Relaxed surfaces of W2AlSi3 (P4mm)

Miller indices refer to the conventional cell with roughly a = 3.2 Å, c = 8.0 Å. A slab's termination, or an adsorbate's site, needn't be the most stable one. Unless it was free, the lattice is the bulk crystal's, which may come from another functional.

A (001) slab (2 Al, 6 Si and 4 W atoms), relaxed in r2SCAN with the first 4 atoms held:
12
Lattice="3.2119 0 0 0 3.2119 0 0 0 29.4544" pbc="T T F"
W 1.606 1.606 12.603
Al 0 0 14.049
Si 1.606 1.606 15.406
W 0 0 16.756
Si 1.606 1.606 7.538
W 0 0 8.75
Si 1.606 1.606 10.062
Si 0 0 11.385
Si 1.606 1.606 18.042
Si 0 0 19.377
W 1.606 1.606 20.61
Al 0 0 21.983

A (110) slab (5 Al, 15 Si and 10 W atoms), relaxed in r2SCAN:
30
Lattice="4.5423 0 0 0 8.0357 0 0 0 23.8246" pbc="T T F"
Al 0 5.337 7.35
Si 2.271 6.698 7.344
Si 2.271 1.245 7.36
Si 0 2.681 7.392
W 2.271 3.867 7.384
W 0 0.018 7.516
Si 0 1.313 9.646
Si 2.271 2.671 9.611
Al 2.271 5.315 9.612
Si 0 6.686 9.641
W 0 3.888 9.656
W 2.271 8.034 9.657
W 0 0 11.912
Si 2.271 1.312 11.912
Si 0 2.666 11.912
W 2.271 3.897 11.912
Al 0 5.335 11.912
Si 2.271 6.667 11.912
Si 0 1.313 14.179
Si 2.271 2.671 14.214
W 0 3.888 14.168
Al 2.271 5.315 14.213
Si 0 6.686 14.184
W 2.271 8.034 14.167
W 0 0.018 16.309
Si 0 2.681 16.433
W 2.271 3.867 16.441
Si 2.271 1.245 16.465
Al 0 5.337 16.475
Si 2.271 6.698 16.48

A (101) slab (5 Al, 15 Si and 10 W atoms), relaxed in r2SCAN with the first 10 atoms held:
30
Lattice="3.2119 0 0 0 8.6538 0 0 0 28.6689" pbc="T T F"
Si 0 0.085 12.348
Si 1.606 4.421 12.351
Al 0 2.565 13.339
Si 1.606 6.882 13.335
W 1.606 0.626 14.294
W 0 5.079 14.344
Si 1.606 3.229 15.334
Si 0 7.546 15.33
Al 0 1.373 16.321
Si 1.606 5.69 16.317
Al 0 4.863 7.447
Si 1.606 0.533 7.545
W 1.606 2.948 8.356
W 0 7.435 8.468
Si 0 1.266 9.336
Si 1.606 5.613 9.323
Al 0 3.766 10.342
Si 1.606 8.086 10.363
W 1.606 1.828 11.305
W 0 6.274 11.359
W 0 3.885 17.327
W 1.606 8.075 17.273
Si 1.606 2.034 18.323
Si 0 6.337 18.33
Al 0 0.153 19.272
Si 1.606 4.488 19.338
W 0 2.721 20.251
W 1.606 6.945 20.269
Si 1.606 0.9 21.074
Si 0 5.188 21.108

A (102) slab (5 Al, 15 Si and 10 W atoms), relaxed in r2SCAN with the first 12 atoms held:
30
Lattice="3.2119 0 0 0 10.2877 0 0 0 26.8774" pbc="T T F"
Al 0 2.158 11.14
W 1.606 0.025 11.491
Si 0 8.353 11.981
Si 1.606 6.29 12.388
W 0 4.272 12.83
Si 1.606 2.215 13.242
Al 0 0.152 13.649
W 1.606 8.307 14
Si 0 6.348 14.49
Si 1.606 4.285 14.896
W 0 2.266 15.339
Si 1.606 0.209 15.751
Si 1.606 10.215 7.509
W 0 8.283 7.935
Si 1.606 6.273 8.268
Al 0 4.122 8.564
W 1.606 2 8.98
Si 0 0.089 9.446
Si 1.606 8.324 9.907
W 0 6.282 10.297
Si 1.606 4.234 10.694
Al 0 8.428 16.123
W 1.606 6.304 16.564
Si 0 4.318 16.984
Si 1.606 2.24 17.445
W 0 0.268 17.806
Si 1.606 8.608 18.118
Al 0 6.382 18.735
W 1.606 4.245 18.965
Si 0 2.33 19.382
